Relaxed surfaces of Y3Au4Ga4 (Immm)

Miller indices refer to the conventional cell with roughly a = 3.6 Å, b = 4.5 Å, c = 28.1 Å. A slab's termination, or an adsorbate's site, needn't be the most stable one. Unless it was free, the lattice is the bulk crystal's, which may come from another functional.

A (114) slab (16 Au, 16 Ga and 12 Y atoms), relaxed in r2SCAN with the first 22 atoms held:
44
Lattice="5.7179 0 0 1.8387 14.9887 0 0 0 24.4296" pbc="T T F"
Au 2.705 5.404 10.257
Au 6.738 9.488 10.394
Ga 5.054 13.746 10.601
Y 5.564 6.557 10.725
Ga 1.53 3.083 10.835
Y 3.879 10.765 10.911
Ga 4.389 3.458 10.987
Y 2.195 14.973 11.098
Ga 2.705 7.784 11.222
Au 6.738 12.042 11.428
Au 3.215 1.138 11.565
Au 6.074 4.348 12.865
Au 4.389 8.432 13.002
Ga 2.705 12.69 13.208
Y 3.215 5.501 13.332
Ga 4.9 2.028 13.443
Y 1.53 9.709 13.519
Ga 2.041 2.402 13.594
Y 5.564 13.917 13.705
Ga 6.074 6.729 13.829
Au 4.389 10.986 14.036
Au 0.866 0.082 14.172
Au 5.272 6.238 7.872
Ga 3.861 4.062 8.076
Au 3.304 10.461 8.076
Ga 7.035 14.669 8.132
Ga 1.246 4.234 8.202
Y 2.383 7.5 8.208
Ga 5.207 8.769 8.394
Y 6.204 11.808 8.431
Y 2.615 1.128 8.558
Au 5.482 2.129 8.92
Au 3.238 13.139 8.864
Au 3.807 3.357 15.509
Au 2.171 7.335 15.565
Y 0.956 4.357 15.872
Y 4.924 8.666 15.999
Ga 5.92 11.705 16.035
Ga 2.325 1.252 16.228
Y 3.027 12.974 16.221
Ga 4.092 5.805 16.298
Ga 5.427 1.423 16.354
Au 2.105 10.013 16.353
Au 5.856 14.236 16.557

A (114) slab (16 Au, 16 Ga and 12 Y atoms), relaxed in r2SCAN with the first 22 atoms held:
44
Lattice="5.7179 0 0 1.8387 14.9887 0 0 0 24.4296" pbc="T T F"
Au 5.272 6.238 6.622
Ga 3.861 4.062 6.826
Au 3.304 10.461 6.826
Ga 7.035 14.669 6.882
Ga 1.246 4.234 6.952
Y 2.383 7.5 6.958
Ga 5.207 8.769 7.144
Y 6.204 11.808 7.181
Y 2.615 1.128 7.308
Au 3.238 13.139 7.614
Au 5.482 2.129 7.67
Au 2.705 5.404 9.007
Au 6.738 9.488 9.144
Ga 5.054 13.746 9.351
Y 5.564 6.557 9.475
Ga 1.53 3.083 9.585
Ga 4.389 3.458 9.737
Y 3.879 10.765 9.661
Y 2.195 14.973 9.848
Ga 2.705 7.784 9.972
Au 6.738 12.042 10.178
Au 3.215 1.138 10.315
Au 6.088 4.288 11.633
Au 4.323 8.375 11.842
Ga 2.711 12.639 11.942
Y 3.159 5.412 12.017
Y 1.44 9.69 12.173
Ga 4.866 1.987 12.263
Y 5.505 13.882 12.446
Ga 2.049 2.315 12.466
Au 0.814 0.046 12.837
Ga 5.937 6.606 12.785
Au 4.321 10.949 12.974
Au 3.82 3.306 14.318
Au 2.188 7.323 14.281
Y 0.969 4.297 14.669
Y 4.962 8.637 14.819
Ga 5.887 11.681 14.888
Ga 2.285 1.207 15.037
Ga 4.086 5.778 14.979
Au 2.093 10.007 15.033
Y 2.967 12.999 14.975
Ga 5.42 1.35 15.103
Au 5.793 14.204 15.325

A (114) slab with O added as an adsorbate (32 Au, 32 Ga, 1 O and 24 Y atoms), relaxed in r2SCAN with the first 44 atoms held:
89
Lattice="11.4359 0 0 1.8387 14.9887 0 0 0 24.4296" pbc="T T F"
Au 5.272 6.238 6.622
Au 10.99 6.238 6.622
Ga 3.861 4.062 6.826
Ga 9.579 4.062 6.826
Au 3.304 10.461 6.826
Au 9.022 10.461 6.826
Ga 7.035 14.669 6.882
Ga 12.753 14.669 6.882
Ga 1.246 4.234 6.952
Ga 6.964 4.234 6.952
Y 2.383 7.5 6.958
Y 8.101 7.5 6.958
Ga 5.207 8.769 7.144
Ga 10.925 8.769 7.144
Y 6.204 11.808 7.181
Y 11.921 11.808 7.181
Y 2.615 1.128 7.308
Y 8.333 1.128 7.308
Au 3.238 13.139 7.614
Au 8.956 13.139 7.614
Au 5.482 2.129 7.67
Au 11.2 2.129 7.67
Au 2.705 5.404 9.007
Au 8.423 5.404 9.007
Au 6.738 9.488 9.144
Au 12.456 9.488 9.144
Ga 5.054 13.746 9.351
Ga 10.772 13.746 9.351
Y 5.564 6.557 9.475
Y 11.282 6.557 9.475
Ga 1.53 3.083 9.585
Ga 7.248 3.083 9.585
Ga 4.389 3.458 9.737
Ga 10.107 3.458 9.737
Y 3.879 10.765 9.661
Y 9.597 10.765 9.661
Y 2.195 14.973 9.848
Y 7.913 14.973 9.848
Ga 2.705 7.784 9.972
Ga 8.423 7.784 9.972
Au 6.738 12.042 10.178
Au 12.456 12.042 10.178
Au 3.215 1.138 10.315
Au 8.933 1.138 10.315
Au 6.157 4.301 11.595
Au 11.791 4.311 11.658
Au 4.353 8.391 11.822
Au 10.041 8.375 11.846
Y 3.229 5.323 12.005
Ga 2.61 12.629 12.047
Ga 8.402 12.622 11.985
Y 8.941 5.469 12.068
Y 7.182 9.659 12.18
Y 1.426 9.753 12.177
Ga 4.833 2.044 12.305
Ga 10.57 2.026 12.271
Ga 12.049 6.816 12.308
Y 5.477 13.879 12.43
Y 11.193 13.906 12.445
Ga 7.755 2.295 12.456
Ga 2.011 2.352 12.498
Au 0.806 0.081 12.836
Ga 5.945 6.607 12.767
Au 6.468 0.05 12.856
Au 4.335 10.965 12.946
Au 10.009 10.908 13.043
Au 2.312 7.422 14.14
Au 9.518 3.268 14.34
Au 7.891 7.341 14.287
Au 3.653 3.344 14.399
Y 6.604 4.236 14.641
Y 0.78 4.697 14.708
Ga 11.733 11.702 14.742
Y 10.794 8.252 14.831
Y 4.994 8.654 14.836
Ga 5.95 11.678 14.821
Ga 7.945 1.169 15.027
Ga 4.095 5.81 14.968
Au 7.859 9.993 15.047
Y 2.998 13.043 15.005
Y 8.712 12.992 14.981
Ga 2.293 1.175 15.052
Ga 5.349 1.401 15.127
Au 2.165 10.028 15.051
Ga 11.157 1.376 15.154
Au 5.852 14.192 15.308
Au 11.515 14.214 15.338
Ga 9.219 5.552 15.444
O 11.013 6.24 15.607

A (114) slab with O added as an adsorbate (32 Au, 32 Ga, 1 O and 24 Y atoms), relaxed in r2SCAN with the first 44 atoms held:
89
Lattice="11.4359 0 0 1.8387 14.9887 0 0 0 24.4296" pbc="T T F"
Au 5.272 6.238 6.622
Au 10.99 6.238 6.622
Ga 3.861 4.062 6.826
Ga 9.579 4.062 6.826
Au 3.304 10.461 6.826
Au 9.022 10.461 6.826
Ga 7.035 14.669 6.882
Ga 12.753 14.669 6.882
Ga 1.246 4.234 6.952
Ga 6.964 4.234 6.952
Y 2.383 7.5 6.958
Y 8.101 7.5 6.958
Ga 5.207 8.769 7.144
Ga 10.925 8.769 7.144
Y 6.204 11.808 7.181
Y 11.921 11.808 7.181
Y 2.615 1.128 7.308
Y 8.333 1.128 7.308
Au 3.238 13.139 7.614
Au 8.956 13.139 7.614
Au 5.482 2.129 7.67
Au 11.2 2.129 7.67
Au 2.705 5.404 9.007
Au 8.423 5.404 9.007
Au 6.738 9.488 9.144
Au 12.456 9.488 9.144
Ga 5.054 13.746 9.351
Ga 10.772 13.746 9.351
Y 5.564 6.557 9.475
Y 11.282 6.557 9.475
Ga 1.53 3.083 9.585
Ga 7.248 3.083 9.585
Ga 4.389 3.458 9.737
Ga 10.107 3.458 9.737
Y 3.879 10.765 9.661
Y 9.597 10.765 9.661
Y 2.195 14.973 9.848
Y 7.913 14.973 9.848
Ga 2.705 7.784 9.972
Ga 8.423 7.784 9.972
Au 6.738 12.042 10.178
Au 12.456 12.042 10.178
Au 3.215 1.138 10.315
Au 8.933 1.138 10.315
Au 6.087 4.297 11.638
Au 11.777 4.215 11.679
Au 10.109 8.378 11.794
Au 4.302 8.338 11.872
Y 3.165 5.347 11.999
Y 8.862 5.46 12.014
Ga 8.204 12.605 12.147
Y 7.196 9.567 12.174
Y 1.473 9.672 12.2
Ga 2.535 12.581 12.17
Ga 10.583 1.909 12.273
Ga 4.862 1.993 12.277
Ga 7.763 2.334 12.432
Y 11.166 13.872 12.384
Y 5.397 14 12.413
Ga 2.042 2.253 12.514
Ga 11.708 6.581 12.727
Au 4.49 11.004 12.687
Ga 5.909 6.62 12.835
Au 6.531 0.078 12.865
Au 10.01 10.959 12.886
Au 2.578 14.971 13.02
Au 9.576 3.331 14.252
Au 2.238 7.237 14.262
Ga 6.377 11.85 14.278
Au 3.869 3.297 14.37
Au 7.853 7.276 14.378
Ga 11.801 11.76 14.567
Y 1.025 4.341 14.693
Y 6.744 4.297 14.675
Y 10.617 8.589 14.747
Ga 4.178 5.827 14.946
Ga 8.163 1.158 14.971
Ga 9.817 5.752 14.991
Y 4.802 9.013 14.981
Au 7.888 9.971 15.027
Y 8.924 13.065 15.023
Ga 2.355 1.175 15.057
Au 1.777 9.778 15.15
Ga 5.571 1.406 15.215
Ga 11.192 1.476 15.196
Y 3.346 12.494 15.185
Au 5.953 14.244 15.244
Au 11.812 14.216 15.222
O 3.933 10.647 15.931

A (114) slab with OH added as an adsorbate (32 Au, 32 Ga, 1 H, 1 O and 24 Y atoms), relaxed in r2SCAN with the first 44 atoms held:
90
Lattice="11.4359 0 0 1.8387 14.9887 0 0 0 24.4296" pbc="T T F"
Au 5.272 6.238 6.622
Au 10.99 6.238 6.622
Ga 3.861 4.062 6.826
Ga 9.579 4.062 6.826
Au 3.304 10.461 6.826
Au 9.022 10.461 6.826
Ga 7.035 14.669 6.882
Ga 12.753 14.669 6.882
Ga 1.246 4.234 6.952
Ga 6.964 4.234 6.952
Y 2.383 7.5 6.958
Y 8.101 7.5 6.958
Ga 5.207 8.769 7.144
Ga 10.925 8.769 7.144
Y 6.204 11.808 7.181
Y 11.921 11.808 7.181
Y 2.615 1.128 7.308
Y 8.333 1.128 7.308
Au 3.238 13.139 7.614
Au 8.956 13.139 7.614
Au 5.482 2.129 7.67
Au 11.2 2.129 7.67
Au 2.705 5.404 9.007
Au 8.423 5.404 9.007
Au 6.738 9.488 9.144
Au 12.456 9.488 9.144
Ga 5.054 13.746 9.351
Ga 10.772 13.746 9.351
Y 5.564 6.557 9.475
Y 11.282 6.557 9.475
Ga 1.53 3.083 9.585
Ga 7.248 3.083 9.585
Ga 4.389 3.458 9.737
Ga 10.107 3.458 9.737
Y 3.879 10.765 9.661
Y 9.597 10.765 9.661
Y 2.195 14.973 9.848
Y 7.913 14.973 9.848
Ga 2.705 7.784 9.972
Ga 8.423 7.784 9.972
Au 6.738 12.042 10.178
Au 12.456 12.042 10.178
Au 3.215 1.138 10.315
Au 8.933 1.138 10.315
Au 6.084 4.3 11.64
Au 11.78 4.217 11.682
Au 10.102 8.383 11.798
Au 4.303 8.35 11.866
Y 3.16 5.357 12.004
Y 8.863 5.461 12.012
Ga 2.58 12.589 12.11
Y 7.197 9.584 12.169
Y 1.46 9.673 12.174
Ga 8.2 12.601 12.158
Ga 10.596 1.902 12.268
Ga 4.865 1.998 12.275
Ga 7.771 2.341 12.43
Y 11.173 13.86 12.394
Y 5.427 14.005 12.408
Ga 2.041 2.248 12.521
Ga 11.7 6.582 12.737
Au 6.545 0.085 12.846
Ga 5.912 6.621 12.82
Au 4.456 10.985 12.772
Au 10.02 10.966 12.905
Au 2.589 14.959 13.022
Au 9.582 3.332 14.24
Au 2.243 7.252 14.259
Ga 6.363 11.862 14.311
Au 3.876 3.312 14.364
Au 7.834 7.292 14.38
Y 6.75 4.303 14.675
Y 1.027 4.354 14.695
Y 10.591 8.584 14.746
Ga 11.748 11.759 14.657
Y 4.842 8.918 14.895
Ga 8.167 1.157 14.962
Ga 4.183 5.834 14.962
Ga 9.802 5.756 14.981
Au 7.882 9.986 15.035
Y 8.899 13.096 15.029
Ga 2.351 1.197 15.082
Au 1.775 9.792 15.102
Y 3.288 12.603 15.091
Ga 5.57 1.406 15.2
Ga 11.202 1.489 15.195
Au 11.834 14.225 15.23
Au 5.921 14.255 15.259
O 4.088 10.712 16.165
H 3.879 10.575 17.096

A (114) slab with OH added as an adsorbate (32 Au, 32 Ga, 1 H, 1 O and 24 Y atoms), relaxed in r2SCAN with the first 44 atoms held:
90
Lattice="11.4359 0 0 1.8387 14.9887 0 0 0 24.4296" pbc="T T F"
Au 5.272 6.238 6.622
Au 10.99 6.238 6.622
Ga 3.861 4.062 6.826
Ga 9.579 4.062 6.826
Au 3.304 10.461 6.826
Au 9.022 10.461 6.826
Ga 7.035 14.669 6.882
Ga 12.753 14.669 6.882
Ga 1.246 4.234 6.952
Ga 6.964 4.234 6.952
Y 2.383 7.5 6.958
Y 8.101 7.5 6.958
Ga 5.207 8.769 7.144
Ga 10.925 8.769 7.144
Y 6.204 11.808 7.181
Y 11.921 11.808 7.181
Y 2.615 1.128 7.308
Y 8.333 1.128 7.308
Au 3.238 13.139 7.614
Au 8.956 13.139 7.614
Au 5.482 2.129 7.67
Au 11.2 2.129 7.67
Au 2.705 5.404 9.007
Au 8.423 5.404 9.007
Au 6.738 9.488 9.144
Au 12.456 9.488 9.144
Ga 5.054 13.746 9.351
Ga 10.772 13.746 9.351
Y 5.564 6.557 9.475
Y 11.282 6.557 9.475
Ga 1.53 3.083 9.585
Ga 7.248 3.083 9.585
Ga 4.389 3.458 9.737
Ga 10.107 3.458 9.737
Y 3.879 10.765 9.661
Y 9.597 10.765 9.661
Y 2.195 14.973 9.848
Y 7.913 14.973 9.848
Ga 2.705 7.784 9.972
Ga 8.423 7.784 9.972
Au 6.738 12.042 10.178
Au 12.456 12.042 10.178
Au 3.215 1.138 10.315
Au 8.933 1.138 10.315
Au 6.092 4.307 11.623
Au 11.884 4.318 11.581
Au 4.32 8.408 11.823
Au 10.065 8.377 11.831
Ga 2.725 12.642 11.932
Y 8.946 5.345 12.009
Ga 8.376 12.643 11.994
Y 3.241 5.469 12.113
Y 1.441 9.675 12.179
Y 7.159 9.748 12.17
Ga 4.84 2.046 12.297
Ga 10.554 2.063 12.304
Ga 6.246 6.787 12.384
Y 11.205 13.88 12.445
Ga 2.048 2.307 12.454
Ga 7.724 2.334 12.48
Y 5.486 13.89 12.452
Au 0.762 0.061 12.829
Au 6.508 0.077 12.833
Ga 11.662 6.597 12.805
Au 4.281 10.927 13.045
Au 10.039 10.954 12.959
Au 7.975 7.397 14.18
Au 2.201 7.387 14.275
Au 3.774 3.297 14.387
Au 9.311 3.316 14.403
Y 0.81 4.173 14.636
Y 6.497 4.613 14.639
Y 5.029 8.375 14.782
Y 10.69 8.636 14.831
Ga 5.91 11.665 14.86
Ga 11.567 11.65 14.92
Ga 2.195 1.177 15.026
Ga 9.771 5.788 14.975
Au 2.108 10.035 15.046
Y 2.924 13.001 14.958
Y 8.65 13.019 14.987
Ga 7.945 1.163 15.069
Ga 11.017 1.35 15.097
Ga 5.379 1.355 15.134
Au 7.825 10.017 15.05
Au 5.737 14.197 15.345
Au 11.487 14.17 15.334
Ga 3.385 5.556 15.456
O 5.389 6.264 15.926
H 5.494 6.27 16.885

A (114) slab with OH added as an adsorbate (32 Au, 32 Ga, 1 H, 1 O and 24 Y atoms), relaxed in r2SCAN with the first 44 atoms held:
90
Lattice="11.4359 0 0 1.8387 14.9887 0 0 0 24.4296" pbc="T T F"
Au 5.272 6.238 6.622
Au 10.99 6.238 6.622
Ga 3.861 4.062 6.826
Ga 9.579 4.062 6.826
Au 3.304 10.461 6.826
Au 9.022 10.461 6.826
Ga 7.035 14.669 6.882
Ga 12.753 14.669 6.882
Ga 1.246 4.234 6.952
Ga 6.964 4.234 6.952
Y 2.383 7.5 6.958
Y 8.101 7.5 6.958
Ga 5.207 8.769 7.144
Ga 10.925 8.769 7.144
Y 6.204 11.808 7.181
Y 11.921 11.808 7.181
Y 2.615 1.128 7.308
Y 8.333 1.128 7.308
Au 3.238 13.139 7.614
Au 8.956 13.139 7.614
Au 5.482 2.129 7.67
Au 11.2 2.129 7.67
Au 2.705 5.404 9.007
Au 8.423 5.404 9.007
Au 6.738 9.488 9.144
Au 12.456 9.488 9.144
Ga 5.054 13.746 9.351
Ga 10.772 13.746 9.351
Y 5.564 6.557 9.475
Y 11.282 6.557 9.475
Ga 1.53 3.083 9.585
Ga 7.248 3.083 9.585
Ga 4.389 3.458 9.737
Ga 10.107 3.458 9.737
Y 3.879 10.765 9.661
Y 9.597 10.765 9.661
Y 2.195 14.973 9.848
Y 7.913 14.973 9.848
Ga 2.705 7.784 9.972
Ga 8.423 7.784 9.972
Au 6.738 12.042 10.178
Au 12.456 12.042 10.178
Au 3.215 1.138 10.315
Au 8.933 1.138 10.315
Au 6.082 4.285 11.639
Au 11.805 4.265 11.649
Au 4.32 8.366 11.844
Au 10.048 8.37 11.834
Y 3.161 5.405 12.011
Y 8.881 5.421 12.006
Y 1.436 9.661 12.147
Ga 2.56 12.583 12.148
Ga 8.22 12.591 12.142
Y 7.163 9.651 12.162
Ga 4.855 1.978 12.262
Ga 10.568 1.972 12.268
Y 5.406 13.919 12.429
Y 11.159 13.891 12.392
Ga 2.034 2.285 12.475
Ga 7.747 2.321 12.453
Ga 5.957 6.613 12.758
Ga 11.681 6.609 12.753
Au 0.737 0.017 12.919
Au 6.509 0.059 12.871
Au 10.028 10.956 12.918
Au 4.323 10.94 12.96
Au 3.851 3.322 14.313
Au 9.558 3.341 14.295
Au 2.218 7.294 14.273
Au 7.912 7.326 14.286
Ga 6.169 11.783 14.538
Ga 11.803 11.757 14.601
Y 1.009 4.343 14.674
Y 6.733 4.352 14.677
Y 4.98 8.629 14.799
Y 10.671 8.629 14.79
Ga 2.346 1.214 15.009
Ga 8.083 1.213 15.004
Ga 4.126 5.781 14.987
Ga 9.828 5.793 14.974
Au 2.084 9.954 14.977
Au 7.885 9.994 15.039
Y 8.831 13.028 15.024
Ga 11.192 1.449 15.142
Ga 5.519 1.461 15.173
Au 11.65 14.247 15.23
Au 5.965 14.28 15.239
Y 3.125 12.975 15.378
O 3.359 12.581 17.319
H 3.429 12.467 18.263

A (114) slab (32 Au, 32 Ga and 24 Y atoms), relaxed in r2SCAN with the first 44 atoms held:
88
Lattice="11.4359 0 0 1.8387 14.9887 0 0 0 24.4296" pbc="T T F"
Au 5.272 6.238 6.622
Au 10.99 6.238 6.622
Ga 3.861 4.062 6.826
Ga 9.579 4.062 6.826
Au 3.304 10.461 6.826
Au 9.022 10.461 6.826
Ga 7.035 14.669 6.882
Ga 12.753 14.669 6.882
Ga 1.246 4.234 6.952
Ga 6.964 4.234 6.952
Y 2.383 7.5 6.958
Y 8.101 7.5 6.958
Ga 5.207 8.769 7.144
Ga 10.925 8.769 7.144
Y 6.204 11.808 7.181
Y 11.921 11.808 7.181
Y 2.615 1.128 7.308
Y 8.333 1.128 7.308
Au 3.238 13.139 7.614
Au 8.956 13.139 7.614
Au 5.482 2.129 7.67
Au 11.2 2.129 7.67
Au 2.705 5.404 9.007
Au 8.423 5.404 9.007
Au 6.738 9.488 9.144
Au 12.456 9.488 9.144
Ga 5.054 13.746 9.351
Ga 10.772 13.746 9.351
Y 5.564 6.557 9.475
Y 11.282 6.557 9.475
Ga 1.53 3.083 9.585
Ga 7.248 3.083 9.585
Ga 4.389 3.458 9.737
Ga 10.107 3.458 9.737
Y 3.879 10.765 9.661
Y 9.597 10.765 9.661
Y 2.195 14.973 9.848
Y 7.913 14.973 9.848
Ga 2.705 7.784 9.972
Ga 8.423 7.784 9.972
Au 6.738 12.042 10.178
Au 12.456 12.042 10.178
Au 3.215 1.138 10.315
Au 8.933 1.138 10.315
Au 6.094 4.295 11.628
Au 11.812 4.295 11.626
Au 4.324 8.382 11.839
Au 10.042 8.383 11.838
Ga 2.714 12.645 11.936
Y 3.166 5.418 12.017
Y 8.885 5.417 12.018
Ga 8.412 12.638 11.958
Y 1.44 9.688 12.172
Y 7.16 9.688 12.174
Ga 4.871 1.991 12.257
Ga 10.587 1.992 12.258
Y 5.51 13.882 12.446
Y 11.227 13.875 12.447
Ga 2.052 2.322 12.463
Ga 7.771 2.323 12.464
Au 0.821 0.055 12.836
Au 6.543 0.056 12.834
Ga 5.947 6.618 12.764
Ga 11.664 6.617 12.766
Au 4.314 10.953 12.975
Au 10.038 10.955 12.974
Au 3.822 3.311 14.313
Au 9.539 3.311 14.315
Au 2.186 7.323 14.282
Au 7.905 7.324 14.281
Y 0.973 4.313 14.663
Y 6.691 4.317 14.664
Y 4.958 8.637 14.814
Y 10.673 8.636 14.816
Ga 5.896 11.686 14.872
Ga 11.597 11.679 14.901
Ga 2.283 1.212 15.042
Ga 8.003 1.212 15.044
Ga 4.084 5.779 14.985
Ga 9.803 5.778 14.985
Au 2.082 10.005 15.035
Au 7.809 10.006 15.037
Y 2.957 12.999 14.964
Y 8.679 13.004 14.975
Ga 5.415 1.354 15.099
Ga 11.132 1.353 15.098
Au 5.785 14.207 15.325
Au 11.506 14.204 15.325

A (114) slab with O2H added as an adsorbate (32 Au, 32 Ga, 1 H, 2 O and 24 Y atoms), relaxed in r2SCAN with the first 44 atoms held:
91
Lattice="11.4359 0 0 1.8387 14.9887 0 0 0 24.4296" pbc="T T F"
Au 5.272 6.238 6.622
Au 10.99 6.238 6.622
Ga 3.861 4.062 6.826
Ga 9.579 4.062 6.826
Au 3.304 10.461 6.826
Au 9.022 10.461 6.826
Ga 7.035 14.669 6.882
Ga 12.753 14.669 6.882
Ga 1.246 4.234 6.952
Ga 6.964 4.234 6.952
Y 2.383 7.5 6.958
Y 8.101 7.5 6.958
Ga 5.207 8.769 7.144
Ga 10.925 8.769 7.144
Y 6.204 11.808 7.181
Y 11.921 11.808 7.181
Y 2.615 1.128 7.308
Y 8.333 1.128 7.308
Au 3.238 13.139 7.614
Au 8.956 13.139 7.614
Au 5.482 2.129 7.67
Au 11.2 2.129 7.67
Au 2.705 5.404 9.007
Au 8.423 5.404 9.007
Au 6.738 9.488 9.144
Au 12.456 9.488 9.144
Ga 5.054 13.746 9.351
Ga 10.772 13.746 9.351
Y 5.564 6.557 9.475
Y 11.282 6.557 9.475
Ga 1.53 3.083 9.585
Ga 7.248 3.083 9.585
Ga 4.389 3.458 9.737
Ga 10.107 3.458 9.737
Y 3.879 10.765 9.661
Y 9.597 10.765 9.661
Y 2.195 14.973 9.848
Y 7.913 14.973 9.848
Ga 2.705 7.784 9.972
Ga 8.423 7.784 9.972
Au 6.738 12.042 10.178
Au 12.456 12.042 10.178
Au 3.215 1.138 10.315
Au 8.933 1.138 10.315
Au 11.843 4.303 11.647
Au 6.075 4.296 11.668
Au 4.342 8.405 11.812
Au 10.065 8.377 11.841
Ga 2.727 12.65 11.929
Ga 8.448 12.65 11.933
Y 8.926 5.375 11.98
Y 3.199 5.453 12.083
Ga 4.882 1.983 12.226
Ga 10.591 2.007 12.247
Y 1.452 9.708 12.167
Y 7.189 9.731 12.166
Y 5.527 13.878 12.444
Y 11.247 13.892 12.443
Ga 7.782 2.336 12.482
Ga 2.061 2.371 12.486
Ga 6.204 6.762 12.463
Au 0.85 0.072 12.798
Au 6.568 0.061 12.829
Ga 11.67 6.589 12.814
Au 4.33 10.96 12.985
Au 10.06 10.961 12.972
Au 2.255 7.399 14.188
Au 3.893 3.336 14.266
Au 9.557 3.324 14.322
Au 7.9 7.335 14.278
Y 6.686 4.425 14.646
Y 5.003 8.584 14.775
Y 10.678 8.655 14.816
Ga 9.799 5.79 14.94
Ga 5.902 11.677 14.891
Ga 11.628 11.699 14.887
Ga 2.314 1.17 14.974
Y 1.063 4.373 14.958
Au 2.123 10.047 15.016
Au 7.818 10.006 15.044
Y 2.982 13.029 14.954
Y 8.697 13.001 14.962
Ga 8.029 1.233 15.063
Ga 5.447 1.36 15.071
Ga 11.16 1.363 15.072
Ga 3.943 5.738 15.301
Au 5.831 14.2 15.322
Au 11.525 14.221 15.32
O 2.28 5.42 16.492
H 2.881 3.58 16.845
O 2.048 4.044 17.075

A (114) slab with O2H added as an adsorbate (32 Au, 32 Ga, 1 H, 2 O and 24 Y atoms), relaxed in r2SCAN with the first 44 atoms held:
91
Lattice="11.4359 0 0 1.8387 14.9887 0 0 0 24.4296" pbc="T T F"
Au 5.272 6.238 6.622
Au 10.99 6.238 6.622
Ga 3.861 4.062 6.826
Ga 9.579 4.062 6.826
Au 3.304 10.461 6.826
Au 9.022 10.461 6.826
Ga 7.035 14.669 6.882
Ga 12.753 14.669 6.882
Ga 1.246 4.234 6.952
Ga 6.964 4.234 6.952
Y 2.383 7.5 6.958
Y 8.101 7.5 6.958
Ga 5.207 8.769 7.144
Ga 10.925 8.769 7.144
Y 6.204 11.808 7.181
Y 11.921 11.808 7.181
Y 2.615 1.128 7.308
Y 8.333 1.128 7.308
Au 3.238 13.139 7.614
Au 8.956 13.139 7.614
Au 5.482 2.129 7.67
Au 11.2 2.129 7.67
Au 2.705 5.404 9.007
Au 8.423 5.404 9.007
Au 6.738 9.488 9.144
Au 12.456 9.488 9.144
Ga 5.054 13.746 9.351
Ga 10.772 13.746 9.351
Y 5.564 6.557 9.475
Y 11.282 6.557 9.475
Ga 1.53 3.083 9.585
Ga 7.248 3.083 9.585
Ga 4.389 3.458 9.737
Ga 10.107 3.458 9.737
Y 3.879 10.765 9.661
Y 9.597 10.765 9.661
Y 2.195 14.973 9.848
Y 7.913 14.973 9.848
Ga 2.705 7.784 9.972
Ga 8.423 7.784 9.972
Au 6.738 12.042 10.178
Au 12.456 12.042 10.178
Au 3.215 1.138 10.315
Au 8.933 1.138 10.315
Au 6.071 4.28 11.643
Au 11.768 4.212 11.674
Au 10.092 8.366 11.805
Au 4.294 8.318 11.879
Y 3.155 5.344 11.997
Y 8.846 5.451 12.001
Ga 8.191 12.604 12.149
Y 7.177 9.574 12.167
Y 1.464 9.657 12.193
Ga 10.565 1.908 12.278
Ga 4.848 1.971 12.277
Ga 2.485 12.561 12.256
Ga 7.736 2.306 12.439
Y 11.137 13.883 12.372
Y 5.338 13.972 12.424
Ga 2.023 2.249 12.491
Ga 11.691 6.573 12.727
Au 4.441 10.986 12.698
Ga 5.913 6.609 12.827
Au 6.498 0.056 12.912
Au 10.009 10.955 12.87
Au 2.546 14.961 13.063
Au 9.547 3.364 14.232
Au 2.225 7.231 14.251
Au 7.872 7.289 14.346
Ga 6.347 11.816 14.261
Au 3.846 3.298 14.352
Ga 11.881 11.777 14.464
Y 1.016 4.333 14.691
Y 6.729 4.316 14.68
Y 10.649 8.612 14.753
Ga 2.369 1.14 15.01
Ga 8.136 1.195 15.002
Ga 4.156 5.811 14.95
Ga 9.831 5.776 14.975
Y 4.838 8.937 14.998
Au 7.913 9.977 15.017
Y 8.938 12.995 15.024
Au 1.829 9.797 15.117
Ga 5.549 1.447 15.223
Ga 11.165 1.501 15.154
Au 6.043 14.235 15.202
Au 11.742 14.23 15.186
Y 3.362 12.533 15.6
O 3.969 10.519 15.951
O 2.975 13.412 17.363
H 2.781 13.874 18.175
